Relaxed structures from a DFT study of CH3CH2CH2 adsorbed on Rh(111)

They can include metastable forms and reference structures, such as a clean host or a free molecule. Learned potentials proposed many of the starting structures, and made any amorphous part.

A slab (C3H7Rh64), relaxed in rev-vdW-DF2 with the first 32 atoms held:
74
Lattice="10.7803 0 0 -5.3901 9.336 0 0 0 25" pbc="T T F"
Rh 0 1.556 6
Rh 2.695 1.556 6
Rh 5.39 1.556 6
Rh 8.085 1.556 6
Rh -1.347 3.89 6
Rh 1.347 3.89 6
Rh 4.043 3.89 6
Rh 6.738 3.89 6
Rh -2.695 6.224 6
Rh 0 6.224 6
Rh 2.695 6.224 6
Rh 5.39 6.224 6
Rh -4.043 8.558 6
Rh -1.348 8.558 6
Rh 1.348 8.558 6
Rh 4.043 8.558 6
Rh 1.347 0.778 8.2
Rh 4.043 0.778 8.2
Rh 6.738 0.778 8.2
Rh 9.433 0.778 8.2
Rh 0 3.112 8.2
Rh 2.695 3.112 8.2
Rh 5.39 3.112 8.2
Rh 8.085 3.112 8.2
Rh -1.347 5.446 8.2
Rh 1.347 5.446 8.2
Rh 4.043 5.446 8.2
Rh 6.738 5.446 8.2
Rh -2.695 7.78 8.2
Rh 0 7.78 8.2
Rh 2.695 7.78 8.2
Rh 5.39 7.78 8.2
Rh 2.689 0.003 10.363
Rh 5.386 -0.001 10.366
Rh 8.08 0 10.36
Rh 1.344 2.343 10.365
Rh 4.033 2.345 10.367
Rh 6.729 2.338 10.365
Rh 9.426 2.339 10.362
Rh -0.001 4.675 10.368
Rh 2.688 4.683 10.38
Rh 5.379 4.674 10.364
Rh 8.079 4.673 10.363
Rh -1.344 7.003 10.376
Rh 1.354 7 10.381
Rh 4.028 7.001 10.374
Rh 6.727 7.005 10.367
Rh 5.381 9.334 10.363
Rh -0.012 1.557 12.529
Rh 2.687 1.555 12.528
Rh 5.377 1.567 12.532
Rh 8.077 1.565 12.528
Rh -1.368 3.889 12.523
Rh 1.337 3.879 12.531
Rh 4.042 3.894 12.532
Rh 6.729 3.896 12.53
Rh -2.714 6.23 12.532
Rh 5.381 6.227 12.531
Rh -4.053 8.564 12.531
Rh -1.366 8.572 12.532
Rh 1.331 8.587 12.522
Rh 4.034 8.569 12.523
Rh -0.02 6.235 12.553
Rh 2.672 6.235 12.664
H 1.336 3.854 14.744
H 0.263 6.226 14.666
C 2.451 6.438 14.744
H 2.612 7.512 14.935
H 3.309 5.876 15.151
C 1.137 5.955 15.334
C 1.093 4.469 15.644
H 0.104 4.143 15.995
H 0.916 6.534 16.253
H 1.848 4.203 16.401

A slab (C3H7Rh64), relaxed in rev-vdW-DF2 with the first 32 atoms held:
74
Lattice="10.7803 0 0 -5.3901 9.336 0 0 0 25" pbc="T T F"
Rh 0 1.556 6
Rh 2.695 1.556 6
Rh 5.39 1.556 6
Rh 8.085 1.556 6
Rh -1.347 3.89 6
Rh 1.347 3.89 6
Rh 4.043 3.89 6
Rh 6.738 3.89 6
Rh -2.695 6.224 6
Rh 0 6.224 6
Rh 2.695 6.224 6
Rh 5.39 6.224 6
Rh -4.043 8.558 6
Rh -1.348 8.558 6
Rh 1.348 8.558 6
Rh 4.043 8.558 6
Rh 1.347 0.778 8.2
Rh 4.043 0.778 8.2
Rh 6.738 0.778 8.2
Rh 9.433 0.778 8.2
Rh 0 3.112 8.2
Rh 2.695 3.112 8.2
Rh 5.39 3.112 8.2
Rh 8.085 3.112 8.2
Rh -1.347 5.446 8.2
Rh 1.347 5.446 8.2
Rh 4.043 5.446 8.2
Rh 6.738 5.446 8.2
Rh -2.695 7.78 8.2
Rh 0 7.78 8.2
Rh 2.695 7.78 8.2
Rh 5.39 7.78 8.2
Rh -0.002 0.005 10.365
Rh 2.691 0.012 10.372
Rh 5.385 0.005 10.364
Rh 8.082 0.004 10.363
Rh -1.348 2.336 10.365
Rh 1.344 2.347 10.374
Rh 4.038 2.34 10.369
Rh 6.731 2.337 10.364
Rh 0.002 4.668 10.369
Rh 2.679 4.666 10.374
Rh 5.372 4.66 10.392
Rh 8.084 4.667 10.369
Rh -1.349 6.998 10.362
Rh 1.345 7.003 10.36
Rh 4.039 7.001 10.363
Rh 6.735 6.999 10.36
Rh 2.692 1.511 12.536
Rh -0.024 1.551 12.53
Rh 5.402 1.55 12.526
Rh 8.078 1.563 12.53
Rh -1.331 3.892 12.532
Rh 6.743 3.892 12.534
Rh -2.694 6.222 12.532
Rh 0 6.228 12.528
Rh 5.398 6.238 12.528
Rh 2.686 6.278 12.518
Rh -4.049 8.546 12.524
Rh -1.345 8.544 12.527
Rh 1.341 8.569 12.529
Rh 4.042 8.566 12.533
Rh 1.372 3.891 12.639
Rh 4.038 3.916 12.588
C 2.504 3.725 14.42
H 3.63 4.016 14.431
H 2.688 1.524 14.597
H 0.233 2.09 14.964
H 2.072 4.582 14.971
C 2.373 2.426 15.207
C 0.984 2.175 15.774
H 3.124 2.425 16.022
H 0.955 1.245 16.359
H 0.669 3.008 16.422

A slab (C3H7Rh64), relaxed in rev-vdW-DF2 with the first 32 atoms held:
74
Lattice="10.7803 0 0 -5.3901 9.336 0 0 0 25" pbc="T T F"
Rh 0 1.556 6
Rh 2.695 1.556 6
Rh 5.39 1.556 6
Rh 8.085 1.556 6
Rh -1.347 3.89 6
Rh 1.347 3.89 6
Rh 4.043 3.89 6
Rh 6.738 3.89 6
Rh -2.695 6.224 6
Rh 0 6.224 6
Rh 2.695 6.224 6
Rh 5.39 6.224 6
Rh -4.043 8.558 6
Rh -1.348 8.558 6
Rh 1.348 8.558 6
Rh 4.043 8.558 6
Rh 1.347 0.778 8.2
Rh 4.043 0.778 8.2
Rh 6.738 0.778 8.2
Rh 9.433 0.778 8.2
Rh 0 3.112 8.2
Rh 2.695 3.112 8.2
Rh 5.39 3.112 8.2
Rh 8.085 3.112 8.2
Rh -1.347 5.446 8.2
Rh 1.347 5.446 8.2
Rh 4.043 5.446 8.2
Rh 6.738 5.446 8.2
Rh -2.695 7.78 8.2
Rh 0 7.78 8.2
Rh 2.695 7.78 8.2
Rh 5.39 7.78 8.2
Rh 2.693 0.005 10.361
Rh 5.384 0.012 10.374
Rh 8.075 0.006 10.364
Rh 10.773 0.006 10.365
Rh 1.347 2.339 10.367
Rh 4.047 2.33 10.38
Rh 6.721 2.331 10.376
Rh 9.42 2.338 10.367
Rh -0.005 4.673 10.364
Rh 2.699 4.664 10.38
Rh 5.385 4.667 10.366
Rh 8.075 4.667 10.366
Rh -1.35 7.011 10.364
Rh 1.34 7.01 10.367
Rh 4.035 7.005 10.364
Rh 6.732 7.006 10.362
Rh -0.014 1.562 12.532
Rh 2.664 1.555 12.523
Rh 8.082 1.56 12.532
Rh -1.353 3.899 12.531
Rh 1.324 3.899 12.534
Rh 6.745 3.906 12.521
Rh -2.701 6.233 12.532
Rh -0.009 6.232 12.532
Rh 2.68 6.241 12.531
Rh 5.384 6.242 12.523
Rh -4.053 8.561 12.528
Rh -1.36 8.563 12.525
Rh 1.341 8.567 12.531
Rh 4.034 8.564 12.531
Rh 4.023 3.905 12.555
Rh 5.375 1.574 12.656
H 4.136 3.703 14.612
C 5.177 1.774 14.729
H 4.338 1.116 15.013
H 6.113 1.351 15.132
H 5.863 3.802 15.067
C 4.953 3.191 15.213
C 4.495 3.268 16.675
H 3.549 2.724 16.815
H 4.346 4.311 16.987
H 5.251 2.814 17.334

A slab (C3H7Rh64), relaxed in rev-vdW-DF2 with the first 32 atoms held:
74
Lattice="10.7803 0 0 -5.3901 9.336 0 0 0 25" pbc="T T F"
Rh 0 1.556 6
Rh 2.695 1.556 6
Rh 5.39 1.556 6
Rh 8.085 1.556 6
Rh -1.347 3.89 6
Rh 1.347 3.89 6
Rh 4.043 3.89 6
Rh 6.738 3.89 6
Rh -2.695 6.224 6
Rh 0 6.224 6
Rh 2.695 6.224 6
Rh 5.39 6.224 6
Rh -4.043 8.558 6
Rh -1.348 8.558 6
Rh 1.348 8.558 6
Rh 4.043 8.558 6
Rh 1.347 0.778 8.2
Rh 4.043 0.778 8.2
Rh 6.738 0.778 8.2
Rh 9.433 0.778 8.2
Rh 0 3.112 8.2
Rh 2.695 3.112 8.2
Rh 5.39 3.112 8.2
Rh 8.085 3.112 8.2
Rh -1.347 5.446 8.2
Rh 1.347 5.446 8.2
Rh 4.043 5.446 8.2
Rh 6.738 5.446 8.2
Rh -2.695 7.78 8.2
Rh 0 7.78 8.2
Rh 2.695 7.78 8.2
Rh 5.39 7.78 8.2
Rh -0.001 0.008 10.36
Rh 5.382 0.002 10.372
Rh 8.071 0 10.373
Rh -1.348 2.344 10.362
Rh 1.345 2.342 10.369
Rh 4.038 2.337 10.365
Rh 6.731 2.337 10.363
Rh -2.699 4.674 10.361
Rh -0.004 4.677 10.371
Rh 2.687 4.675 10.364
Rh 5.383 4.673 10.364
Rh -4.046 7.008 10.361
Rh -1.345 7 10.373
Rh 1.333 7 10.371
Rh 4.033 7.009 10.365
Rh -2.686 9.333 10.39
Rh -0.006 1.57 12.531
Rh 2.684 1.574 12.534
Rh 5.381 1.584 12.525
Rh 8.087 1.579 12.527
Rh -1.357 3.903 12.526
Rh 1.331 3.92 12.536
Rh 4.031 3.896 12.531
Rh 6.725 3.892 12.53
Rh -2.748 6.209 12.517
Rh 2.704 6.22 12.528
Rh 5.374 6.23 12.529
Rh -4.069 8.569 12.53
Rh 1.382 8.584 12.538
Rh 4.048 8.572 12.525
Rh -0.022 6.261 12.635
Rh -1.379 8.556 12.588
C -0.466 7.338 14.406
H -1.29 8.161 14.43
H 1.392 8.556 14.547
H -0.98 6.533 14.963
C 0.724 7.89 15.18
H 1.378 7.056 15.484
H 5.118 0.283 16.047
C 0.31 8.746 16.379
H 1.191 9.108 16.929
H -0.315 8.161 17.071

A slab (C3H7Rh64), relaxed in rev-vdW-DF2 with the first 32 atoms held:
74
Lattice="10.7803 0 0 -5.3901 9.336 0 0 0 25" pbc="T T F"
Rh 0 1.556 6
Rh 2.695 1.556 6
Rh 5.39 1.556 6
Rh 8.085 1.556 6
Rh -1.347 3.89 6
Rh 1.347 3.89 6
Rh 4.043 3.89 6
Rh 6.738 3.89 6
Rh -2.695 6.224 6
Rh 0 6.224 6
Rh 2.695 6.224 6
Rh 5.39 6.224 6
Rh -4.043 8.558 6
Rh -1.348 8.558 6
Rh 1.348 8.558 6
Rh 4.043 8.558 6
Rh 1.347 0.778 8.2
Rh 4.043 0.778 8.2
Rh 6.738 0.778 8.2
Rh 9.433 0.778 8.2
Rh 0 3.112 8.2
Rh 2.695 3.112 8.2
Rh 5.39 3.112 8.2
Rh 8.085 3.112 8.2
Rh -1.347 5.446 8.2
Rh 1.347 5.446 8.2
Rh 4.043 5.446 8.2
Rh 6.738 5.446 8.2
Rh -2.695 7.78 8.2
Rh 0 7.78 8.2
Rh 2.695 7.78 8.2
Rh 5.39 7.78 8.2
Rh 0 0.004 10.367
Rh 2.691 0.016 10.379
Rh 5.382 0.004 10.361
Rh 8.08 0.003 10.363
Rh -1.346 2.336 10.365
Rh 1.351 2.33 10.378
Rh 4.03 2.331 10.374
Rh 6.726 2.337 10.365
Rh -0.003 4.665 10.367
Rh 2.69 4.665 10.365
Rh 5.381 4.667 10.366
Rh 8.078 4.671 10.364
Rh -4.047 7.017 10.381
Rh -1.358 7.009 10.367
Rh 1.341 7.003 10.365
Rh 4.038 7.004 10.364
Rh -0.031 1.57 12.522
Rh 5.387 1.557 12.527
Rh 8.073 1.56 12.53
Rh -1.362 3.896 12.532
Rh 1.336 3.9 12.532
Rh 4.028 3.892 12.529
Rh 6.728 3.892 12.532
Rh -2.7 6.215 12.533
Rh -0.007 6.223 12.532
Rh 2.687 6.227 12.53
Rh 5.377 6.217 12.533
Rh -1.336 8.546 12.523
Rh 1.342 8.56 12.528
Rh 4.022 8.556 12.525
Rh -4.051 8.551 12.557
Rh 2.679 1.548 12.656
H -3.91 8.734 14.584
C 2.6 1.285 14.73
H 3.6 0.918 15.017
H 0.516 0.815 15.098
H 2.465 2.303 15.131
C 1.512 0.349 15.211
C -3.673 9.203 16.652
H -2.717 8.668 16.751
H -4.483 8.528 16.962
H 1.733 0.727 17.34
